Relaxed surfaces of BaV4O8 (C2/m)

Miller indices refer to the conventional cell with roughly a = 10.1 Å, b = 6.1 Å, c = 8.1 Å, beta = 127.9°. A slab's termination, or an adsorbate's site, needn't be the most stable one. Unless it was free, the lattice is the bulk crystal's, which may come from another functional.

A (111) slab with O2H added as an adsorbate (3 Ba, 1 H, 26 O and 12 V atoms, net moment 17 μB), relaxed in r2SCAN+U with the first 13 atoms held:
42
Lattice="5.8335 0 0 -1.2486 9.9405 0 0 0 24.4611" pbc="T T F"
O 4.57 7.1 6.708
O 1.569 7.353 6.719
O 1.53 4.809 6.976
V 3.067 5.974 7.149
O 4.53 4.623 7.247
V 0.074 5.799 7.217
Ba 4.295 2.159 7.923
V 1.584 8.127 8.267
O 0.127 9.351 8.263
O 3.01 9.42 8.284
V 4.521 8.064 8.465
O 0.2 6.713 8.83
O 3.002 6.785 8.832
O 2.952 1.339 9.912
O -0.127 1.362 9.922
V 1.39 0.084 10.11
V 3.123 9.802 10.28
O 4.462 8.634 10.424
O 1.578 8.672 10.358
Ba 1.586 6.157 11.098
O 4.447 3.357 11.541
O 1.479 3.343 11.642
V 2.942 2.015 11.721
V -0.097 2.121 11.768
O 4.368 0.697 12.048
O 1.37 0.766 11.974
O 0.076 5.197 13.054
O 2.972 5.246 13.185
V 4.473 4.018 13.484
V 1.604 3.816 13.569
O 0.07 2.616 13.709
O 2.931 2.64 13.732
O 1.324 7.354 14.074
Ba -0.01 9.661 14.169
O 4.272 7.593 14.375
V 0.132 6.098 14.719
V 3.007 6.487 14.713
O 1.427 4.874 15.117
O 4.45 5.219 15.256
O 2.399 6.922 16.484
O 0.927 7.064 16.582
H 0.771 6.475 17.334

A (111) slab with O2H added as an adsorbate (3 Ba, 1 H, 26 O and 12 V atoms, net moment 17 μB), relaxed in r2SCAN+U with the first 13 atoms held:
42
Lattice="5.8335 0 0 -1.2486 9.9405 0 0 0 24.4611" pbc="T T F"
O 4.57 7.1 6.708
O 1.569 7.353 6.719
O 1.53 4.809 6.976
V 3.067 5.974 7.149
O 4.53 4.623 7.247
V 0.074 5.799 7.217
Ba 4.295 2.159 7.923
V 1.584 8.127 8.267
O 0.127 9.351 8.263
O 3.01 9.42 8.284
V 4.521 8.064 8.465
O 0.2 6.713 8.83
O 3.002 6.785 8.832
O 2.953 1.292 9.946
O -0.123 1.369 9.933
V 1.39 0.068 10.14
V 3.082 9.813 10.283
O 1.581 8.64 10.355
O 4.459 8.67 10.412
Ba 1.653 6.097 11.003
O 4.365 3.237 11.543
O 1.449 3.321 11.647
V -0.069 2.128 11.745
V 2.872 1.925 11.841
O 1.33 0.737 12.058
O 4.389 0.652 12.099
O 0.038 5.246 12.959
O 2.896 5.177 13.081
V 4.417 4.012 13.447
V 1.587 3.842 13.565
O 0.027 2.663 13.702
O 2.91 2.679 13.809
O 4.102 7.304 13.941
Ba -1.174 9.756 14.205
V -0.08 6.248 14.502
O 0.954 7.628 14.587
V 2.939 6.286 14.85
O 1.426 5.098 15.055
O 4.39 5.134 15.211
H 1.912 8.513 15.688
O 2.76 8.661 16.172
O 3.138 7.275 16.411

A (111) slab with O2H added as an adsorbate (3 Ba, 1 H, 26 O and 12 V atoms, net moment 17 μB), relaxed in r2SCAN+U with the first 13 atoms held:
42
Lattice="5.8335 0 0 -1.2486 9.9405 0 0 0 24.4611" pbc="T T F"
O 4.57 7.1 6.708
O 1.569 7.353 6.719
O 1.53 4.809 6.976
V 3.067 5.974 7.149
O 4.53 4.623 7.247
V 0.074 5.799 7.217
Ba 4.295 2.159 7.923
V 1.584 8.127 8.267
O 0.127 9.351 8.263
O 3.01 9.42 8.284
V 4.521 8.064 8.465
O 0.2 6.713 8.83
O 3.002 6.785 8.832
O -0.119 1.373 9.926
O 2.962 1.302 9.955
V 1.401 0.08 10.135
O 1.588 8.647 10.344
V 3.094 9.803 10.275
O 4.477 8.672 10.413
Ba 1.584 6.124 11.048
O 4.391 3.242 11.581
O 1.455 3.305 11.648
V -0.056 2.11 11.746
V 2.889 1.917 11.849
O 4.413 0.625 12.088
O 1.343 0.716 12.053
O 0.086 5.162 13.016
O 2.885 5.154 13.051
V 4.394 3.933 13.503
V 1.582 3.832 13.57
O 0.033 2.601 13.712
O 2.887 2.599 13.805
O 4.208 7.239 13.805
Ba -1.134 9.69 14.104
O 1.175 7.512 14.313
V -0.002 6.286 14.488
V 2.998 6.257 14.734
O 4.365 5.041 15.133
O 1.49 5.095 15.107
O 3.427 7.356 16.264
O 4.905 7.352 16.368
H -0.803 6.816 17.162

A (111) slab with O2H added as an adsorbate (3 Ba, 1 H, 26 O and 12 V atoms, net moment 17 μB), relaxed in r2SCAN+U with the first 13 atoms held:
42
Lattice="5.8335 0 0 -1.2486 9.9405 0 0 0 24.4611" pbc="T T F"
O 4.57 7.1 6.708
O 1.569 7.353 6.719
O 1.53 4.809 6.976
V 3.067 5.974 7.149
O 4.53 4.623 7.247
V 0.074 5.799 7.217
Ba 4.295 2.159 7.923
V 1.584 8.127 8.267
O 0.127 9.351 8.263
O 3.01 9.42 8.284
V 4.521 8.064 8.465
O 0.2 6.713 8.83
O 3.002 6.785 8.832
O -0.098 1.378 9.906
O 2.981 1.302 9.951
V 1.416 0.078 10.134
O 1.598 8.637 10.348
V 3.103 9.807 10.269
O 4.488 8.67 10.418
Ba 1.504 6.091 11.043
O 4.42 3.286 11.546
O 1.481 3.325 11.623
V -0.024 2.149 11.701
V 2.933 1.94 11.851
O 1.365 0.737 12.028
O 4.448 0.652 12.073
O -0.015 5.201 13.098
O 2.769 5.169 13.089
V 4.295 3.913 13.479
V 1.464 3.881 13.606
O 0.068 2.624 13.692
O 2.908 2.593 13.755
O 4.118 7.258 14.038
Ba -1.043 9.709 14.05
O 1.069 7.497 14.502
V -0.082 6.253 14.64
V 2.942 6.172 14.859
O 4.275 4.914 15.152
O 1.407 5.024 15.194
O 3.379 7.012 16.519
O 4.855 7.006 16.608
H 4.99 6.331 17.289

A (111) slab with O2H added as an adsorbate (3 Ba, 1 H, 26 O and 12 V atoms, net moment 17 μB), relaxed in r2SCAN+U with the first 13 atoms held:
42
Lattice="5.8335 0 0 -1.2486 9.9405 0 0 0 24.4611" pbc="T T F"
O 4.57 7.1 6.708
O 1.569 7.353 6.719
O 1.53 4.809 6.976
V 3.067 5.974 7.149
O 4.53 4.623 7.247
V 0.074 5.799 7.217
Ba 4.295 2.159 7.923
V 1.584 8.127 8.267
O 0.127 9.351 8.263
O 3.01 9.42 8.284
V 4.521 8.064 8.465
O 0.2 6.713 8.83
O 3.002 6.785 8.832
O -0.137 1.336 9.934
O 2.934 1.367 9.909
V 1.383 0.075 10.113
O 1.574 8.674 10.346
V 3.125 9.789 10.279
O 4.45 8.624 10.433
Ba 1.666 6.161 11.112
O 1.59 3.317 11.645
O 4.38 3.354 11.578
V 2.961 2.063 11.676
V -0.048 2.053 11.816
O 1.434 0.741 11.968
O 4.226 0.697 12.053
O 0.177 5.182 13.018
O 3.04 5.266 13.203
V 4.519 4.012 13.452
V 1.641 3.831 13.617
O 0.109 2.636 13.725
O 2.953 2.624 13.729
O 1.496 7.327 13.96
Ba 0.52 9.691 14.171
O 4.468 7.664 14.302
V 3.183 6.587 14.624
V 0.236 6.114 14.667
O 1.445 4.838 15.146
O 4.548 5.292 15.226
O 2.531 7.018 16.374
O 1.052 7.203 16.449
H 0.884 6.681 17.247

A (111) slab with O2H added as an adsorbate (3 Ba, 1 H, 26 O and 12 V atoms, net moment 17 μB), relaxed in r2SCAN+U with the first 13 atoms held:
42
Lattice="5.8335 0 0 -1.2486 9.9405 0 0 0 24.4611" pbc="T T F"
O 4.57 7.1 6.708
O 1.569 7.353 6.719
O 1.53 4.809 6.976
V 3.067 5.974 7.149
O 4.53 4.623 7.247
V 0.074 5.799 7.217
Ba 4.295 2.159 7.923
V 1.584 8.127 8.267
O 0.127 9.351 8.263
O 3.01 9.42 8.284
V 4.521 8.064 8.465
O 0.2 6.713 8.83
O 3.002 6.785 8.832
O 2.946 1.333 9.898
O -0.129 1.377 9.931
V 1.392 0.093 10.104
V 3.108 9.815 10.283
O 1.578 8.669 10.361
O 4.463 8.657 10.418
Ba 1.559 6.165 11.1
O 4.405 3.319 11.551
O 1.44 3.353 11.643
V 2.902 2.016 11.736
V -0.102 2.122 11.769
O 4.357 0.697 12.045
O 1.363 0.762 11.992
O 0.032 5.2 13.062
O 2.94 5.239 13.192
V 4.447 4.009 13.499
V 1.584 3.812 13.573
O 0.049 2.61 13.713
O 2.908 2.645 13.758
O 1.279 7.356 14.123
Ba -0.124 9.666 14.184
O 4.228 7.571 14.404
V 0.096 6.093 14.735
V 2.966 6.458 14.745
O 1.395 4.865 15.122
O 4.414 5.193 15.267
O 2.368 6.869 16.521
O 0.898 7.008 16.633
H 0.748 6.392 17.364

A (111) slab (3 Ba, 24 O and 12 V atoms, net moment 18 μB), relaxed in r2SCAN+U with the first 13 atoms held:
39
Lattice="5.8335 0 0 -1.2486 9.9405 0 0 0 24.4611" pbc="T T F"
O 4.57 7.1 6.708
O 1.569 7.353 6.719
O 1.53 4.809 6.976
V 3.067 5.974 7.149
O 4.53 4.623 7.247
V 0.074 5.799 7.217
Ba 4.295 2.159 7.923
V 1.584 8.127 8.267
O 0.127 9.351 8.263
O 3.01 9.42 8.284
V 4.521 8.064 8.465
O 0.2 6.713 8.83
O 3.002 6.785 8.832
O -0.106 1.348 9.921
O 2.979 1.347 9.949
V 1.413 0.075 10.131
V 3.096 9.8 10.28
O 1.583 8.63 10.352
O 4.455 8.655 10.42
Ba 1.621 5.952 10.942
O 1.588 3.326 11.639
O 4.386 3.383 11.625
V 2.982 2.043 11.8
V -0.031 2.092 11.757
O 1.44 0.744 11.995
O 4.298 0.693 12.06
O 2.956 5.247 13.102
O 0.149 5.268 13.072
V 4.461 3.955 13.518
O 0.116 2.633 13.709
O 2.967 2.608 13.728
V 1.56 3.899 13.681
Ba -0.058 9.729 14.239
O 4.51 7.503 14.548
V 0.034 6.203 14.649
V 3.009 6.25 14.699
O 1.385 7.412 14.803
O 1.522 4.826 15.181
O 4.476 5.074 15.233
